Relaxed surfaces of Gd3CuO6 (P-1)

Miller indices refer to the conventional cell with roughly a = 7.4 Å, b = 5.5 Å, c = 7.0 Å, alpha = 92.1°, beta = 71.7°, gamma = 91.1°. A slab's termination, or an adsorbate's site, needn't be the most stable one. Unless it was free, the lattice is the bulk crystal's, which may come from another functional.

A (2-11) slab (8 Cu, 24 Gd and 48 O atoms), relaxed in r2SCAN:
80
Lattice="8.7542 0 0 -0.4843 10.0713 0 0 0 26.5066" pbc="T T F"
O 7.258 0.435 7.782
O 7.807 4.224 7.912
O 2.621 5.715 7.929
O 3.1 9.251 8.024
O 3.457 3.288 8.365
O 7.912 8.213 8.434
Gd 1.215 4.081 8.518
Gd 5.263 9.048 8.529
Gd 6.719 2.451 8.747
Cu 4.109 5.017 8.717
Gd 1.656 7.643 8.743
Cu 8.24 10.028 8.736
Gd 2.987 1.132 8.985
Gd 7.092 6.07 8.968
O 4.8 6.756 9.035
O 0.392 1.783 9.05
O 5.095 0.888 9.486
O 0.422 5.83 9.633
O 5.579 4.37 9.666
O 0.94 9.622 9.784
O 1.801 3.641 10.756
O 5.91 8.82 10.781
O 2.326 7.399 10.857
O 6.952 2.291 10.963
O 2.9 1.366 11.346
O 6.812 6.447 11.303
Gd 4.474 7.119 11.446
Gd 0.332 2.036 11.492
Cu 3.265 3.16 11.741
Cu 7.379 8.188 11.722
Gd 5.434 0.682 11.751
Gd 1.102 5.617 11.779
Gd 6.209 4.237 11.94
Gd 1.56 9.238 11.989
O 3.619 4.947 12.143
O 7.923 9.92 12.172
O 8.352 3.982 12.454
O 3.71 8.966 12.549
O 0.073 7.569 12.69
O 4.708 2.673 12.755
O 0.931 1.889 13.816
O 5.051 6.785 13.751
O 6.048 0.492 13.957
O 1.406 5.475 14.052
O 1.351 9.609 14.334
O 6.139 4.51 14.363
Gd 8.199 0.22 14.517
Gd 3.55 5.22 14.566
Gd -0.098 3.84 14.728
Cu 2.379 1.269 14.785
Cu 6.494 6.298 14.765
Gd 4.325 8.775 14.755
Gd 0.672 7.421 15.014
Gd 5.285 2.339 15.061
O 2.946 3.01 15.203
O 6.858 8.091 15.16
O 2.806 7.167 15.544
O 3.849 0.637 15.726
O 7.433 2.058 15.65
O 7.958 5.817 15.75
O -0.42 9.907 16.722
O 4.18 5.087 16.84
O 0.582 3.628 16.873
O 4.663 8.57 17.02
O 4.959 2.701 17.472
Gd 2.666 3.387 17.538
O 0.612 7.674 17.456
Gd 6.771 8.326 17.522
Gd 8.102 1.814 17.764
Cu 5.65 4.441 17.789
Gd 3.039 7.006 17.759
Cu 1.034 9.501 17.77
Gd 4.496 0.409 17.978
Gd -0.211 5.376 17.988
O 1.846 1.244 18.072
O 6.302 6.169 18.141
O 6.658 0.207 18.483
O 7.137 3.743 18.577
O 1.951 5.233 18.595
O 2.5 9.023 18.724

A (012) slab (8 Cu, 24 Gd and 48 O atoms), relaxed in r2SCAN with the first 32 atoms held:
80
Lattice="7.3509 0 0 -2.4098 12.9345 0 0 0 26.1632" pbc="T T F"
Gd 6.51 2.887 11.535
Gd 4.604 6.038 11.473
Gd 0.973 6.063 11.487
O 2.798 7.601 11.494
O -0.883 7.596 11.684
Cu -0.206 9.337 11.676
Cu 3.47 9.337 11.676
O 0.472 11.078 11.669
Gd 2.839 2.852 11.818
O 4.141 11.074 11.859
Gd -1.385 12.611 11.866
Gd 2.335 12.636 11.88
O 0.949 4.016 12.484
O 4.731 4.007 12.484
O 6.541 0.876 12.821
O 2.844 0.738 12.853
O 2.705 9.532 13.343
O -0.949 9.67 13.31
O 0.946 6.392 13.68
O 4.516 6.401 13.679
Gd -0.944 7.556 14.345
Gd 0.87 10.732 14.297
Gd 4.501 10.707 14.283
O 2.695 12.269 14.304
Cu 2.101 1.071 14.487
Cu 5.777 1.071 14.487
O 2.779 2.812 14.48
O -0.986 12.264 14.494
Gd 2.736 7.521 14.629
O 6.448 2.808 14.67
Gd 0.922 4.345 14.676
Gd 4.642 4.37 14.69
O 6.634 0.373 7.814
O 2.957 0.306 7.881
O -1.284 9.833 8.01
O 2.36 9.86 8.019
O 3.014 3.108 8.539
Gd 1.12 1.296 8.627
Gd 4.775 1.293 8.615
Gd 4.219 11.152 8.645
O 6.698 3.065 8.846
Gd 0.55 11.131 8.817
Cu -0.171 4.76 8.944
Cu 3.463 4.759 8.905
O 0.547 6.435 8.89
O 4.2 6.442 8.941
Gd -1.285 8.038 9.091
Gd 2.407 8.04 9.09
O -1.348 12.192 9.685
O 2.431 12.198 9.686
O 4.241 9.144 10.034
O 0.539 9.033 10.05
O 2.783 4.87 10.579
O -0.895 5.012 10.554
O 1.078 1.734 10.843
O 4.634 1.753 10.825
O 0.818 8.674 15.32
O 4.612 8.655 15.338
O 2.79 5.397 15.609
O -0.887 5.538 15.584
O 5.006 1.264 16.129
O 1.357 1.375 16.113
O 4.405 11.144 16.477
O 0.834 11.151 16.478
Gd 3.181 2.37 17.072
Gd 6.84 2.368 17.073
O 5.046 3.966 17.222
Cu 2.067 5.648 17.22
O 1.349 3.974 17.273
Cu 5.783 5.649 17.258
O 2.549 7.343 17.317
Gd -1.065 12.212 17.346
Gd 0.776 9.112 17.536
Gd 4.471 9.115 17.548
Gd 2.618 12.191 17.518
O -1.119 7.3 17.625
O 6.887 0.548 18.144
O 3.18 0.575 18.153
O 2.612 10.035 18.349
O -1.061 10.102 18.282
